Relaxed structures from a DFT study of S substituting for Sc at the Σ3 (112)[1-10] symmetric tilt grain boundary in L12 Al3Sc

They can include metastable forms and reference structures, such as a clean host or a free molecule. Learned potentials proposed many of the starting structures, and made any amorphous part.

A periodic cell (Al180SSc59), relaxed in r2SCAN with the first 40 atoms held:
240
Lattice="11.5587 7.0782 0 -11.5587 7.0782 0 0 0 25.6101" pbc="T T T"
Sc 0 2.244 0.125
Sc 0 9.322 0.125
Al -7.167 4.613 0.354
Al -4.392 4.613 0.354
Al 4.392 4.613 0.354
Al 7.167 4.613 0.354
Al -1.486 4.699 0.416
Al 1.485 4.699 0.416
Al -1.486 11.777 0.416
Al 1.485 11.777 0.416
Sc -2.957 2.21 0.86
Sc 2.957 2.21 0.86
Al -5.78 9.195 0.866
Al 5.779 9.195 0.866
Sc -2.957 9.288 0.86
Sc 2.957 9.288 0.86
Al -10.169 7.025 1.826
Al -1.39 7.025 1.826
Al 1.39 7.025 1.826
Al 10.169 7.025 1.826
Al -7.186 6.944 1.862
Al -4.374 6.944 1.862
Al 4.373 6.943 1.862
Al 7.185 6.943 1.862
Al -5.78 4.835 23.697
Sc -2.883 4.805 23.654
Sc 2.883 4.805 23.654
Al 5.779 4.835 23.697
Sc -2.883 11.883 23.654
Sc 2.883 11.883 23.654
Al 0 4.733 23.753
Al 0 11.811 23.753
Al -9.997 7.127 24.718
Al -1.562 7.127 24.718
Al 1.562 7.127 24.718
Al 9.997 7.127 24.718
Al -7.208 7.172 24.718
Al -4.351 7.172 24.718
Al 4.351 7.172 24.718
Al 7.208 7.172 24.718
Al -2.904 4.572 2.741
Al 2.899 4.572 2.741
Al 2.899 11.649 2.743
Al -2.902 11.65 2.744
Sc -5.783 4.562 2.776
Sc -0.002 4.615 2.777
Sc 5.777 4.563 2.777
Sc -0.002 11.694 2.778
Al -1.427 2.218 3.405
Al 1.417 2.219 3.405
Al -1.427 9.299 3.407
Al 1.418 9.299 3.406
Al -7.225 9.279 3.468
Al -4.339 9.281 3.469
Al 4.332 9.278 3.468
Al 7.218 9.279 3.47
Al -0.004 6.984 4.345
Al -0.004 14.059 4.35
Sc -8.68 6.966 4.355
Al -5.784 6.962 4.351
Sc -2.889 6.968 4.354
Sc 2.88 6.966 4.353
Al 5.775 6.961 4.353
Sc 8.672 6.966 4.357
Al -7.232 4.61 5.225
Al -4.341 4.611 5.22
Al -1.451 4.622 5.213
Al 1.44 4.62 5.213
Al 4.33 4.611 5.223
Al 7.224 4.611 5.226
Al -1.448 11.702 5.223
Al 1.438 11.701 5.221
Al -2.889 2.249 5.984
Sc -0.007 2.254 5.966
Al 2.874 2.25 5.985
Sc -5.786 9.316 5.995
Al -2.888 9.334 5.984
Sc -0.007 9.337 5.972
Al 2.875 9.332 5.982
Sc 5.772 9.315 5.996
Al -10.128 6.965 6.868
Al -7.242 6.952 6.856
Al -4.341 6.958 6.853
Al -1.45 6.972 6.858
Al 1.432 6.967 6.858
Al 4.322 6.954 6.854
Al 7.226 6.955 6.861
Al 10.115 6.968 6.87
Al -5.792 4.589 7.75
Sc -2.912 4.611 7.736
Al -0.012 4.623 7.72
Sc 2.889 4.606 7.742
Al 5.773 4.592 7.747
Sc -2.899 11.689 7.762
Al -0.008 11.7 7.752
Sc 2.885 11.682 7.758
Al -1.447 2.247 8.47
Al 1.421 2.248 8.473
Al -7.238 9.299 8.464
Al -4.344 9.299 8.471
Al -1.443 9.323 8.475
Al 1.422 9.32 8.474
Al 4.319 9.293 8.47
Al 7.215 9.299 8.467
Sc 5.772 6.946 9.338
Sc -5.8 6.95 9.337
Al 2.895 6.948 9.368
Al -8.669 6.951 9.37
Al -2.921 6.961 9.361
Sc -0.011 6.982 9.39
Al 8.649 6.959 9.385
Sc -0.01 14.073 9.422
Al -1.513 4.686 10.265
Al 1.479 4.68 10.293
Al 4.349 4.654 10.443
Al -1.506 11.779 10.383
Al 1.472 11.751 10.357
Al -7.223 4.66 10.493
Al -4.38 4.662 10.46
Al 7.189 4.664 10.486
Sc -2.896 2.286 10.843
Sc 2.868 2.274 10.841
Sc 2.869 9.333 10.847
Sc -2.9 9.355 10.847
Al -5.797 9.323 10.896
Al 5.765 9.32 10.89
Al -0.016 9.417 10.944
Al -0.023 2.348 10.982
Al -9.997 6.957 11.897
Al -7.229 6.993 11.924
Al -4.384 6.975 11.914
Al -1.606 7.028 11.879
Al 1.554 7.004 11.909
Al 4.34 6.96 11.921
Al 7.203 6.986 11.92
Al 10 7.043 11.935
Sc -0.058 4.805 12.723
Sc -0.01 11.899 12.941
Al 1.528 2.209 13.205
Al -1.491 9.428 13.221
Al 1.468 9.443 13.216
Al -4.405 9.53 13.161
Al 4.385 9.511 13.157
Al 7.15 9.534 13.157
Al -7.187 9.561 13.171
Al -1.523 2.373 13.266
Al -5.779 4.947 13.672
Sc -2.978 4.859 13.656
Sc 2.91 4.852 13.722
Al 5.756 4.94 13.684
Sc -2.972 11.933 13.65
Sc 2.968 11.909 13.652
Al -10.156 7.077 14.641
Al -1.372 7.082 14.623
Al 1.409 7.165 14.648
Al 10.191 7.168 14.64
Al -7.178 7.2 14.663
Al -4.365 7.203 14.669
Al 4.379 7.197 14.67
Al 7.188 7.206 14.662
S 0.667 3.641 14.8
Al -2.843 2.488 15.544
Al 2.895 9.576 15.543
Al 2.875 2.412 15.583
Sc -0.008 9.538 15.585
Sc -5.771 9.586 15.591
Al -2.898 9.585 15.553
Sc 5.779 9.584 15.581
Al 1.428 11.931 16.21
Al -1.41 11.957 16.196
Al -1.441 4.77 16.267
Al -7.219 4.865 16.274
Al -4.333 4.868 16.273
Al 4.342 4.857 16.295
Al 7.235 4.871 16.274
Al 1.555 4.859 16.523
Al 0.012 0.185 17.071
Al 0.001 7.137 17.127
Sc -8.664 7.17 17.18
Al -5.78 7.191 17.162
Sc -2.889 7.191 17.162
Sc 2.912 7.203 17.173
Al 5.793 7.191 17.16
Sc 8.675 7.184 17.167
Al -1.386 2.475 17.94
Al 1.431 2.461 18.017
Al -4.33 9.54 18.042
Al -1.446 9.539 18.025
Al 1.446 9.535 18.026
Al 4.342 9.55 18.034
Al 7.249 9.546 18.023
Al -7.225 9.54 18.053
Sc -5.775 4.837 18.804
Al -2.88 4.823 18.796
Sc 5.787 4.835 18.806
Al -2.871 11.904 18.785
Sc 0.006 11.91 18.77
Al 2.883 11.899 18.793
Sc -0.007 4.834 18.851
Al 2.912 4.825 18.87
Al 10.131 7.204 19.648
Al -10.116 7.199 19.662
Al -7.225 7.201 19.674
Al -4.324 7.2 19.669
Al -1.44 7.197 19.672
Al 1.446 7.196 19.677
Al 4.347 7.208 19.675
Al 7.242 7.208 19.665
Al 0.01 2.46 20.546
Sc -2.885 2.472 20.566
Sc 2.908 2.463 20.597
Sc -2.884 9.547 20.57
Al 0.002 9.545 20.552
Sc 2.893 9.546 20.566
Al -5.766 9.561 20.559
Al 5.785 9.568 20.558
Al -1.438 4.833 21.297
Al 1.438 4.831 21.304
Al -7.227 4.856 21.279
Al -4.329 4.856 21.279
Al 4.349 4.858 21.296
Al 7.239 4.86 21.275
Al -1.427 11.917 21.28
Al 1.432 11.914 21.282
Sc -5.777 7.207 22.148
Sc 5.791 7.212 22.146
Sc 0.002 0.101 22.195
Al -8.654 7.199 22.196
Al -2.903 7.205 22.194
Sc 0.003 7.175 22.204
Al 2.91 7.204 22.195
Al 8.662 7.205 22.186
Al -1.492 2.384 23.178
Al 1.493 2.381 23.185
Al -1.49 9.463 23.178
Al 1.494 9.462 23.178
Al -7.196 9.493 23.299
Al -4.355 9.494 23.291
Al 4.36 9.496 23.287
Al 7.202 9.497 23.287

A periodic cell (Al180SSc59), relaxed in r2SCAN with the first 40 atoms held:
240
Lattice="11.5587 7.0782 0 -11.5587 7.0782 0 0 0 25.6101" pbc="T T T"
Sc 0 2.244 0.125
Sc 0 9.322 0.125
Al -7.167 4.613 0.354
Al -4.392 4.613 0.354
Al 4.392 4.613 0.354
Al 7.167 4.613 0.354
Al -1.486 4.699 0.416
Al 1.485 4.699 0.416
Al -1.486 11.777 0.416
Al 1.485 11.777 0.416
Sc -2.957 2.21 0.86
Sc 2.957 2.21 0.86
Al -5.78 9.195 0.866
Al 5.779 9.195 0.866
Sc -2.957 9.288 0.86
Sc 2.957 9.288 0.86
Al -10.169 7.025 1.826
Al -1.39 7.025 1.826
Al 1.39 7.025 1.826
Al 10.169 7.025 1.826
Al -7.186 6.944 1.862
Al -4.374 6.944 1.862
Al 4.373 6.943 1.862
Al 7.185 6.943 1.862
Al -5.78 4.835 23.697
Sc -2.883 4.805 23.654
Sc 2.883 4.805 23.654
Al 5.779 4.835 23.697
Sc -2.883 11.883 23.654
Sc 2.883 11.883 23.654
Al 0 4.733 23.753
Al 0 11.811 23.753
Al -9.997 7.127 24.718
Al -1.562 7.127 24.718
Al 1.562 7.127 24.718
Al 9.997 7.127 24.718
Al -7.208 7.172 24.718
Al -4.351 7.172 24.718
Al 4.351 7.172 24.718
Al 7.208 7.172 24.718
Al -2.9 4.582 2.745
Al 2.9 4.58 2.74
Al -2.898 11.659 2.74
Al 2.902 11.66 2.745
Sc -5.779 4.572 2.78
Sc 0 4.625 2.778
Sc 5.78 4.568 2.773
Sc 0.003 11.702 2.778
Al -1.421 2.23 3.404
Al 1.424 2.23 3.406
Al -1.421 9.306 3.404
Al 1.422 9.31 3.406
Al -7.221 9.287 3.47
Al -4.335 9.288 3.471
Al 4.336 9.29 3.466
Al 7.225 9.29 3.466
Al -0.002 6.997 4.348
Al 5.78 6.977 4.345
Al 0.006 14.075 4.348
Sc -8.671 6.98 4.359
Al -5.779 6.975 4.359
Sc -2.886 6.981 4.359
Sc 2.882 6.981 4.352
Sc 8.68 6.982 4.352
Al -7.221 4.634 5.233
Al -4.334 4.635 5.231
Al -1.445 4.639 5.221
Al 1.441 4.638 5.212
Al 4.332 4.625 5.212
Al 7.231 4.625 5.211
Al -1.437 11.717 5.213
Al 1.449 11.716 5.22
Al -2.876 2.276 5.979
Sc 0.007 2.277 5.974
Al 2.888 2.268 5.992
Sc -5.777 9.334 6.008
Al -2.884 9.346 5.991
Sc 5.781 9.339 5.99
Sc -0.005 9.355 5.975
Al 2.88 9.355 5.98
Al 4.327 6.986 6.838
Al 7.236 6.986 6.838
Al -10.107 6.991 6.872
Al -7.225 6.977 6.872
Al -4.331 6.977 6.872
Al -1.447 6.992 6.872
Al 1.428 6.993 6.856
Al 10.134 6.994 6.856
Al -0.002 4.642 7.743
Sc 2.885 4.64 7.728
Al 5.781 4.631 7.699
Sc -2.88 11.719 7.727
Al 0.007 11.719 7.742
Al -5.778 4.624 7.756
Sc -2.889 4.636 7.763
Sc 2.893 11.714 7.762
Al -1.415 2.273 8.476
Al 1.446 2.272 8.489
Al -7.219 9.341 8.497
Al -4.335 9.342 8.499
Al 4.326 9.332 8.459
Al 7.235 9.332 8.461
Al -1.441 9.351 8.487
Al 1.418 9.352 8.478
Al 2.878 6.994 9.347
Sc 5.781 6.997 9.307
Al 8.685 6.994 9.345
Al -8.642 6.991 9.397
Sc -5.777 6.998 9.377
Al -2.912 6.992 9.398
Sc -0.021 7.008 9.401
Sc 0.026 14.086 9.399
Al 4.308 4.686 10.234
Al 7.256 4.686 10.233
Al 1.465 4.716 10.334
Al -1.459 11.795 10.33
Al -7.2 4.679 10.45
Al -1.495 4.719 10.38
Al 1.502 11.798 10.382
Al -4.352 4.679 10.455
Sc -2.873 2.295 10.843
Sc 2.878 9.373 10.845
Sc 2.899 2.318 10.891
Sc -2.894 9.398 10.89
Al 5.782 9.374 10.872
Al 0.015 2.366 10.959
Al -5.777 9.389 11.008
Al -0.012 9.445 10.959
Al -7.191 6.941 11.949
Al -4.365 6.942 11.949
Al -9.978 7.044 11.938
Al -1.578 7.044 11.938
Al 1.515 7.049 11.897
Al 10.05 7.049 11.896
Al 4.241 7.124 11.873
Al 7.323 7.124 11.87
Al 5.783 5.134 12.347
Sc 0.045 4.824 12.927
Sc -0.041 11.902 12.925
Al -1.475 2.378 13.226
Al 1.478 9.455 13.226
Al 4.393 9.584 13.16
Al 7.169 9.583 13.16
Al 1.492 2.396 13.267
Al -7.204 9.318 13.295
Al -4.349 9.322 13.295
Al -1.487 9.475 13.265
Sc 3.103 4.84 13.672
Sc -2.934 4.856 13.679
Al -5.778 4.965 13.703
Sc -3.099 11.921 13.671
Sc 2.935 11.935 13.678
S 5.78 4.029 14.363
Al -10.194 7.115 14.646
Al -1.363 7.118 14.646
Al 1.419 7.104 14.62
Al 10.144 7.105 14.619
Al 4.369 7.255 14.652
Al 7.191 7.255 14.652
Al -7.165 7.171 14.753
Al -4.391 7.171 14.75
Al -2.906 2.479 15.549
Sc -0.02 2.431 15.6
Al 2.931 2.438 15.592
Al -2.931 9.518 15.59
Sc 0.022 9.509 15.601
Al 2.907 9.557 15.552
Sc 5.78 9.595 15.588
Al -1.411 4.832 16.218
Al 1.436 4.82 16.179
Al -1.435 11.898 16.178
Al 1.411 11.912 16.218
Al -7.233 4.85 16.301
Al -4.325 4.853 16.3
Al 4.299 4.758 16.398
Al 7.258 4.756 16.396
Al 5.78 7.135 17.124
Al -5.778 7.236 17.135
Al -0.015 0.064 17.155
Sc -8.699 7.14 17.197
Sc -2.859 7.14 17.197
Al 0.015 7.142 17.158
Sc 2.888 7.155 17.157
Sc 8.669 7.154 17.155
Al -1.452 2.429 18.033
Al 1.453 2.426 18.029
Al -7.187 9.515 17.966
Al -4.372 9.516 17.968
Al -1.453 9.503 18.028
Al 1.45 9.504 18.034
Al 4.333 9.52 18.034
Al 7.225 9.52 18.036
Sc -5.779 4.822 18.811
Al -2.881 4.797 18.804
Sc 0.007 4.791 18.774
Al 2.881 4.801 18.817
Sc 5.78 4.827 18.838
Al -2.881 11.878 18.816
Sc -0.006 11.869 18.773
Al 2.879 11.876 18.805
Al -10.126 7.169 19.685
Al -7.231 7.189 19.66
Al -4.327 7.19 19.658
Al -1.433 7.169 19.683
Al 1.444 7.166 19.675
Al 4.329 7.187 19.661
Al 7.23 7.188 19.66
Al 10.116 7.168 19.674
Al -5.779 9.551 20.534
Al -0.004 2.446 20.558
Sc -2.899 2.453 20.569
Sc 2.89 2.452 20.573
Sc -2.89 9.53 20.573
Al 0.004 9.524 20.559
Sc 2.897 9.53 20.569
Al 5.778 9.552 20.559
Al -7.227 4.846 21.283
Al -4.331 4.847 21.281
Al -1.431 4.818 21.287
Al 1.427 4.818 21.289
Al 4.327 4.839 21.285
Al 7.233 4.84 21.284
Al -1.428 11.896 21.289
Al 1.43 11.898 21.287
Sc -5.779 7.205 22.128
Sc 5.781 7.197 22.135
Sc 0 0.09 22.213
Al -8.656 7.195 22.192
Al -2.903 7.196 22.192
Sc 0 7.168 22.214
Al 2.903 7.195 22.192
Al 8.655 7.196 22.19
Al -1.493 2.381 23.175
Al 1.492 2.38 23.181
Al -1.494 9.458 23.181
Al 1.493 9.459 23.177
Al -7.2 9.492 23.285
Al -4.361 9.494 23.281
Al 4.359 9.492 23.285
Al 7.198 9.493 23.284

A periodic cell (Al180SSc59), relaxed in r2SCAN with the first 40 atoms held:
240
Lattice="11.5587 7.0782 0 -11.5587 7.0782 0 0 0 25.6101" pbc="T T T"
Sc 0 2.244 0.125
Sc 0 9.322 0.125
Al -7.167 4.613 0.354
Al -4.392 4.613 0.354
Al 4.392 4.613 0.354
Al 7.167 4.613 0.354
Al -1.486 4.699 0.416
Al 1.485 4.699 0.416
Al -1.486 11.777 0.416
Al 1.485 11.777 0.416
Sc -2.957 2.21 0.86
Sc 2.957 2.21 0.86
Al -5.78 9.195 0.866
Al 5.779 9.195 0.866
Sc -2.957 9.288 0.86
Sc 2.957 9.288 0.86
Al -10.169 7.025 1.826
Al -1.39 7.025 1.826
Al 1.39 7.025 1.826
Al 10.169 7.025 1.826
Al -7.186 6.944 1.862
Al -4.374 6.944 1.862
Al 4.373 6.943 1.862
Al 7.185 6.943 1.862
Al -5.78 4.835 23.697
Sc -2.883 4.805 23.654
Sc 2.883 4.805 23.654
Al 5.779 4.835 23.697
Sc -2.883 11.883 23.654
Sc 2.883 11.883 23.654
Al 0 4.733 23.753
Al 0 11.811 23.753
Al -9.997 7.127 24.718
Al -1.562 7.127 24.718
Al 1.562 7.127 24.718
Al 9.997 7.127 24.718
Al -7.208 7.172 24.718
Al -4.351 7.172 24.718
Al 4.351 7.172 24.718
Al 7.208 7.172 24.718
Al -2.9 4.574 2.74
Al 2.902 4.573 2.74
Al -2.898 11.646 2.744
Al 2.901 11.646 2.743
Sc -5.78 4.564 2.773
Sc 0.002 4.624 2.786
Sc 5.782 4.563 2.774
Sc 0.002 11.692 2.781
Al -1.421 2.222 3.397
Al 1.422 2.223 3.398
Al -1.422 9.295 3.414
Al 1.425 9.297 3.416
Al -7.222 9.278 3.465
Al -4.334 9.281 3.471
Al 4.335 9.28 3.469
Al 7.223 9.28 3.465
Sc -8.679 6.963 4.349
Al 5.785 6.963 4.349
Sc 8.682 6.964 4.35
Al 0.001 14.059 4.344
Al -5.783 6.964 4.35
Sc -2.885 6.968 4.351
Al 0.002 6.989 4.363
Sc 2.888 6.967 4.351
Al -7.23 4.61 5.223
Al -4.337 4.618 5.213
Al -1.444 4.627 5.218
Al 1.448 4.626 5.219
Al 4.341 4.618 5.215
Al 7.234 4.609 5.223
Al -1.442 11.694 5.228
Al 1.446 11.694 5.227
Al -2.877 2.251 5.973
Sc 0.001 2.253 5.952
Al 2.88 2.252 5.974
Sc -5.778 9.318 5.994
Al -2.873 9.327 5.995
Sc 0.001 9.336 5.979
Al 2.876 9.328 5.996
Sc 5.781 9.319 5.994
Al -7.245 6.955 6.846
Al 7.249 6.955 6.847
Al -10.12 6.964 6.861
Al -4.336 6.961 6.853
Al -1.411 6.967 6.917
Al 1.416 6.965 6.917
Al 4.337 6.96 6.854
Al 10.123 6.965 6.861
Al -5.788 4.601 7.737
Sc -2.91 4.619 7.718
Sc 2.913 4.618 7.719
Al 5.791 4.6 7.739
Al 0.001 4.655 7.728
Sc -2.886 11.685 7.768
Al 0.002 11.671 7.766
Sc 2.889 11.685 7.767
Al -1.429 2.253 8.445
Al 1.432 2.254 8.448
Al -7.244 9.312 8.46
Al -4.34 9.3 8.467
Al -1.409 9.253 8.512
Al 1.413 9.253 8.512
Al 4.341 9.299 8.464
Al 7.245 9.315 8.461
Sc -5.825 6.96 9.318
Sc 5.826 6.96 9.319
Al -8.679 6.971 9.367
Al -2.911 6.981 9.355
Al 2.913 6.981 9.353
Al 8.682 6.971 9.37
Sc 0 14.084 9.389
Al -1.539 4.673 10.196
Al 1.544 4.668 10.2
Al -4.364 4.685 10.415
Al 4.367 4.683 10.416
Al -1.491 11.79 10.396
Al 1.494 11.791 10.397
Al -7.211 4.678 10.464
Al 7.215 4.677 10.47
Sc -2.87 2.298 10.846
Sc 2.873 2.295 10.848
S 0.003 6.413 10.808
Sc -2.918 9.368 10.848
Sc 2.921 9.368 10.848
Al 0.001 2.39 10.928
Al -5.798 9.341 10.887
Al 5.799 9.342 10.888
Al 0.001 9.424 10.873
Al -4.539 6.933 11.894
Al 4.539 6.931 11.895
Al -7.284 6.997 11.907
Al 7.286 6.998 11.906
Al -10.027 7.056 11.911
Al 10.029 7.055 11.909
Al -1.948 7.029 12.076
Al 1.951 7.03 12.078
Sc 0.001 4.884 12.921
Sc 0.002 11.935 12.952
Al -1.474 2.401 13.226
Al 1.477 2.401 13.227
Al -1.44 9.427 13.19
Al 1.445 9.427 13.191
Al -7.17 9.522 13.163
Al -4.389 9.515 13.161
Al 4.391 9.515 13.162
Al 7.173 9.523 13.163
Sc -2.941 11.929 13.647
Sc 2.941 11.927 13.648
Sc 2.984 4.85 13.72
Al -5.801 4.936 13.708
Sc -2.983 4.85 13.722
Al 5.802 4.938 13.709
Al -10.167 7.138 14.632
Al 10.17 7.139 14.63
Al -1.388 7.123 14.683
Al 1.389 7.12 14.683
Al -7.189 7.201 14.66
Al -4.37 7.203 14.67
Al 4.371 7.203 14.67
Al 7.191 7.201 14.659
Al -2.89 9.573 15.541
Al 2.891 9.572 15.543
Al -2.901 2.498 15.557
Sc -0.001 2.475 15.593
Al 2.9 2.497 15.559
Sc 0 9.534 15.596
Sc -5.774 9.583 15.585
Sc 5.776 9.583 15.585
Al -1.419 11.934 16.207
Al 1.421 11.934 16.208
Al -7.233 4.868 16.279
Al -4.347 4.87 16.298
Al -1.429 4.851 16.251
Al 1.431 4.851 16.251
Al 4.346 4.869 16.299
Al 7.234 4.87 16.277
Al 0 0.097 17.153
Sc -8.676 7.188 17.169
Al -5.782 7.191 17.165
Sc -2.886 7.189 17.176
Al 0 7.178 17.19
Sc 2.886 7.186 17.177
Al 5.782 7.192 17.166
Sc 8.677 7.19 17.167
Al -1.446 2.455 18.037
Al 1.445 2.455 18.037
Al -7.223 9.544 18.038
Al -4.329 9.546 18.037
Al -1.446 9.538 18.036
Al 1.445 9.536 18.036
Al 4.328 9.545 18.035
Al 7.221 9.543 18.039
Sc -5.784 4.841 18.812
Al -2.885 4.822 18.806
Sc 0 4.82 18.797
Al 2.884 4.822 18.804
Sc 5.784 4.841 18.812
Al -2.879 11.904 18.797
Sc 0 11.902 18.782
Al 2.879 11.903 18.796
Al -10.12 7.19 19.678
Al -7.232 7.204 19.669
Al -4.329 7.204 19.672
Al -1.442 7.193 19.687
Al 1.441 7.191 19.687
Al 4.329 7.204 19.672
Al 7.232 7.204 19.669
Al 10.12 7.191 19.678
Sc -2.895 2.47 20.576
Al -0.001 2.461 20.562
Sc 2.894 2.469 20.575
Al -0.001 9.541 20.558
Sc 2.892 9.55 20.575
Al -5.779 9.567 20.561
Sc -2.894 9.55 20.575
Al 5.778 9.567 20.561
Al -1.434 4.835 21.29
Al 1.432 4.835 21.29
Al -7.23 4.861 21.281
Al -4.33 4.861 21.28
Al 4.331 4.859 21.282
Al 7.231 4.861 21.279
Al -1.432 11.915 21.286
Al 1.431 11.915 21.286
Sc -5.779 7.209 22.145
Sc 5.78 7.209 22.145
Sc 0 0.099 22.214
Al -8.656 7.203 22.193
Al -2.903 7.204 22.193
Sc 0 7.177 22.218
Al 2.903 7.204 22.195
Al 8.656 7.204 22.192
Al -1.495 2.383 23.182
Al 1.493 2.383 23.183
Al -1.496 9.463 23.184
Al 1.494 9.463 23.184
Al -7.201 9.495 23.292
Al -4.36 9.497 23.29
Al 4.358 9.495 23.294
Al 7.199 9.495 23.293
